Relaxed structures from a DFT study of interstitial H in amorphous In-Ga-Zn oxide (In:Ga:Zn = 1:1:2)

They can include metastable forms and reference structures, such as a clean host or a free molecule. Learned potentials proposed many of the starting structures, and made any amorphous part.

A periodic cell (Ga18HIn18O90Zn36, charge -1), relaxed in r2SCAN:
163
Lattice="12.6079 0 0 0 12.6079 0 0 0 12.6079" pbc="T T T"
Zn 7.897 3.598 -0.001
O 9.881 0.072 0.125
O 1.806 6.094 0.059
O 10.911 9.636 0.141
O 3.25 11.944 0.11
O 8.167 9.302 0.242
O 5.097 9.904 0.245
Zn 9.242 10.875 0.15
O 11.913 7.143 0.31
Zn 5.318 11.982 0.267
O 1.469 9.961 0.419
In 9.712 7.596 0.531
O 2.515 3.178 0.802
O 7.215 11.982 0.81
O 7.575 5.402 0.875
Ga 6.124 6.478 0.867
Zn 11.712 0.383 0.954
In 2.53 1.031 1.011
Ga 12.422 9.775 1.204
Ga 8.478 0.625 1.33
Zn 3.058 6.781 1.293
Ga 10.726 3.76 1.442
O 12.502 4.438 1.427
Ga 0.403 6.2 1.366
Zn 6.755 10.033 1.439
Zn 3.415 10.23 1.353
O 8.107 2.39 1.528
O 4.595 5.706 1.632
O 4.531 1.429 1.72
O 11.353 2.076 1.846
In 4.586 3.577 1.772
O 12.082 11.405 2.034
O 6.252 7.833 2.162
O 3.342 8.43 2.353
O 9.594 8.096 2.544
O 9.855 4.785 2.638
In 1.029 3.182 2.679
Zn 7.955 4.926 2.712
O 12.51 8.697 2.663
O 4.579 11.177 2.74
O 1.4 1.135 2.778
O 1.602 6.349 2.78
O 9.389 0.156 2.87
Ga 4.84 0.336 3.22
O 6.181 3.861 3.265
Ga 4.779 7.713 3.312
O 7.326 10.26 3.337
Zn 7.338 2.268 3.365
Zn 1.63 8.305 3.4
O 3.002 3.612 3.492
In 7.784 8.256 3.656
O 6.56 0.59 3.765
In 10.569 1.677 3.786
Ga 10.938 8.339 3.773
Ga 12.197 11.208 3.854
Zn 8.105 11.921 4
O 12.072 3.387 4.121
Zn 10.898 5.012 4.187
Zn 2.623 5.389 4.158
O 7.547 6.176 4.229
O 11.63 6.776 4.447
Zn 5.596 10.6 4.39
Ga 1.694 0.435 4.519
O 3.581 0.676 4.539
O 8.864 2.669 4.464
O 1.361 11.207 4.497
O 11.882 0.254 4.627
O 4.31 6.37 4.595
O 5.521 8.683 4.687
O 11.168 9.944 4.704
In 5.93 4.972 5.04
Zn 3.518 2.507 5.171
O 9.197 8.252 5.225
O 1.808 8.307 5.29
O 1.554 1.921 5.776
O 1.427 5.043 5.753
O 8.927 11.834 5.796
In 0.456 6.904 5.928
O 10.239 4.779 6.028
In 8.842 6.348 5.969
Zn 9.682 9.992 6.034
O 5.712 11.652 6.002
In 12.578 3.318 6.111
Zn 1.908 10.126 6.096
O 4.561 3.832 6.172
Zn 10.761 12.564 6.223
In 4.526 7.936 6.41
O 10.813 1.919 6.465
In 8.846 3.112 6.476
O 7.296 4.914 6.698
Zn 7.293 12.58 6.742
O 3.758 9.813 6.849
Zn 3.08 4.915 6.952
Ga 4.204 12.028 6.979
O 7.308 1.863 7.246
O 2.226 11.991 7.176
O 4.144 1.313 7.262
O 6.404 7.86 7.418
Zn 5.561 2.594 7.517
O 3.234 6.741 7.566
O 11.882 7.003 7.583
O 11.152 11.357 7.701
In 2.141 1.471 7.848
O 9.223 9.491 7.897
O 9.176 6.501 8.046
O 12.173 3.813 8.083
Zn 7.186 9.454 8.066
O 1.225 9.569 8.093
Zn 10.641 5.13 8.197
O 2.415 3.649 8.264
O 7.56 11.383 8.349
Zn 10.332 8.02 8.402
O 9.455 3.432 8.496
In 10.99 1.908 8.583
In 7.146 6.192 8.57
Ga 9.47 11.281 8.716
In 0.428 11.456 8.689
O 0.313 0.969 8.779
Zn 0.528 7.946 8.753
O 4.554 11.588 8.789
In 3.215 9.942 8.88
O 9.602 0.46 9.207
Zn 0.937 4.592 9.168
O 5.279 5.753 9.345
Zn 7.905 2.983 9.49
O 5.609 2.978 9.581
Zn 3.654 3.132 9.698
In 3.382 6.535 9.697
Zn 6.279 11.629 9.735
O 1.23 6.436 9.788
O 11.528 8.32 9.989
O 2.617 1.594 10.136
O 6.33 9.683 10.164
O 2.239 11.328 10.151
Zn 3.695 0.027 10.312
O 10.941 5.425 10.258
O 7.87 7.38 10.304
O 3.666 8.51 10.317
O 7.582 4.79 10.405
O 9.502 10.49 10.482
Zn 0.678 1.601 10.734
O 11.265 2.089 10.718
O 12.396 11.149 10.729
Ga 5.683 4.612 10.752
O 3.498 4.703 10.898
H 7.092 7.187 10.895
Zn 8.067 9.227 10.9
Ga 11.186 9.842 10.934
O 5.481 0.141 11.086
Zn 9.576 0.974 11.056
O 0.654 3.774 11.056
Ga 11.335 3.858 11.144
Zn 12.236 6.751 11.062
O 7.99 2.096 11.216
Zn 9.104 5.896 11.209
Zn 6.061 1.892 11.357
Ga 5.184 8.834 11.361
O 5.669 7.101 11.825
Ga 1.432 11.364 11.811
Ga 2.095 4.382 12.075
O 5.676 3.564 12.346
O 0.787 0.497 12.405
O 10.008 4.042 12.403

A periodic cell (Ga18HIn18O90Zn36, charge -1), relaxed in HSE06:
163
Lattice="12.6079 0 0 0 12.6079 0 0 0 12.6079" pbc="T T T"
Zn 7.899 3.602 0.015
O 9.871 0.082 0.125
O 1.827 6.072 0.064
O 10.955 9.63 0.13
O 3.247 11.966 0.128
O 5.096 9.915 0.248
Zn 9.322 10.868 0.167
Zn 5.299 11.987 0.227
O 11.938 7.129 0.311
O 8.197 9.343 0.273
O 1.483 9.984 0.429
In 9.737 7.592 0.526
O 2.523 3.168 0.785
O 7.166 12.014 0.824
O 7.555 5.385 0.894
Ga 6.12 6.472 0.877
Zn 11.713 0.388 0.956
In 2.529 1.044 1.018
Ga 12.445 9.79 1.21
Ga 8.454 0.624 1.317
Zn 3.066 6.771 1.308
Ga 10.736 3.76 1.446
Ga 0.423 6.177 1.351
Zn 6.769 10.077 1.433
Zn 3.429 10.236 1.37
O 8.09 2.382 1.533
O 12.512 4.426 1.45
O 4.592 5.678 1.609
O 4.513 1.446 1.746
In 4.587 3.572 1.764
O 11.354 2.076 1.855
O 12.076 11.408 2.039
O 6.243 7.806 2.188
O 3.35 8.421 2.367
O 9.606 8.087 2.535
O 9.851 4.759 2.643
In 1.011 3.167 2.693
Zn 7.951 4.918 2.72
O 12.517 8.719 2.667
O 9.371 0.148 2.846
O 1.407 1.135 2.784
O 1.597 6.361 2.774
O 4.549 11.182 2.776
Ga 4.841 0.336 3.224
O 6.163 3.842 3.28
Ga 4.78 7.718 3.338
O 7.312 10.234 3.344
Zn 7.332 2.254 3.375
Zn 1.631 8.302 3.405
O 2.966 3.624 3.473
In 7.798 8.239 3.627
O 6.556 0.574 3.771
In 10.549 1.661 3.764
Ga 10.951 8.337 3.755
Ga 12.179 11.214 3.86
Zn 8.101 11.904 3.982
O 12.068 3.376 4.135
Zn 10.885 4.997 4.195
Zn 2.615 5.4 4.15
O 7.533 6.17 4.229
O 11.615 6.769 4.43
Zn 5.583 10.587 4.401
Ga 1.72 0.429 4.518
O 3.589 0.698 4.543
O 8.873 2.648 4.464
O 1.334 11.225 4.522
O 11.829 0.249 4.619
O 4.311 6.359 4.591
O 5.498 8.677 4.716
O 11.149 9.937 4.689
In 5.918 4.969 5.035
Zn 3.495 2.536 5.128
O 9.162 8.234 5.219
O 1.747 8.307 5.297
O 1.418 5.046 5.746
O 1.551 1.908 5.777
O 8.918 11.815 5.782
In 0.425 6.884 5.906
O 10.188 4.787 6.02
In 8.8 6.347 5.974
Zn 9.655 9.973 6.016
O 5.686 11.647 6.01
In 12.58 3.289 6.11
Zn 1.897 10.114 6.114
O 4.55 3.823 6.15
Zn 10.739 12.559 6.225
In 4.551 7.942 6.445
O 10.816 1.917 6.482
In 8.851 3.097 6.466
O 7.26 4.935 6.7
Zn 7.288 12.562 6.728
Zn 3.074 4.913 6.941
O 3.736 9.784 6.874
Ga 4.2 12.029 7.003
O 7.302 1.859 7.165
O 2.237 11.993 7.187
O 4.148 1.299 7.324
O 6.412 7.871 7.44
Zn 5.571 2.585 7.489
O 3.279 6.726 7.57
O 11.886 7.01 7.567
O 11.162 11.373 7.714
In 2.144 1.472 7.843
O 9.24 9.495 7.894
O 9.163 6.496 8.04
O 12.172 3.816 8.06
Zn 7.212 9.453 8.098
O 1.218 9.586 8.118
O 2.407 3.645 8.248
Zn 10.624 5.118 8.18
Zn 10.33 8.009 8.397
O 7.577 11.389 8.356
O 9.454 3.418 8.478
In 10.994 1.903 8.581
In 7.138 6.205 8.574
Zn 0.522 7.946 8.743
Ga 9.484 11.28 8.721
In 0.429 11.468 8.697
O 0.323 0.973 8.77
O 4.556 11.554 8.794
In 3.2 9.942 8.893
O 9.619 0.458 9.211
Zn 0.934 4.59 9.161
O 5.292 5.78 9.377
Zn 7.931 3.04 9.522
O 5.625 3.002 9.563
Zn 3.663 3.14 9.671
In 3.389 6.539 9.694
Zn 6.28 11.62 9.733
O 1.247 6.44 9.774
O 11.535 8.314 9.983
O 2.622 1.607 10.121
O 10.948 5.416 10.247
O 6.354 9.695 10.197
O 2.25 11.336 10.16
Zn 3.7 0.042 10.272
O 7.861 7.402 10.287
O 3.686 8.508 10.306
O 7.587 4.818 10.412
O 9.529 10.479 10.481
Zn 0.689 1.608 10.728
O 11.274 2.099 10.699
O 12.419 11.139 10.726
Ga 5.69 4.614 10.751
O 3.494 4.704 10.875
H 7.093 7.203 10.88
Zn 8.084 9.23 10.942
Ga 11.21 9.835 10.922
O 5.477 0.162 11.061
Zn 9.585 0.988 11.052
O 0.654 3.783 11.056
Ga 11.339 3.86 11.139
Zn 12.237 6.749 11.054
O 8.002 2.113 11.219
Zn 9.114 5.932 11.2
Zn 6.076 1.905 11.326
Ga 5.191 8.841 11.368
O 5.686 7.126 11.848
Ga 1.451 11.379 11.817
Ga 2.111 4.372 12.062
O 5.669 3.564 12.331
O 0.793 0.504 12.406
O 10.032 4.025 12.408
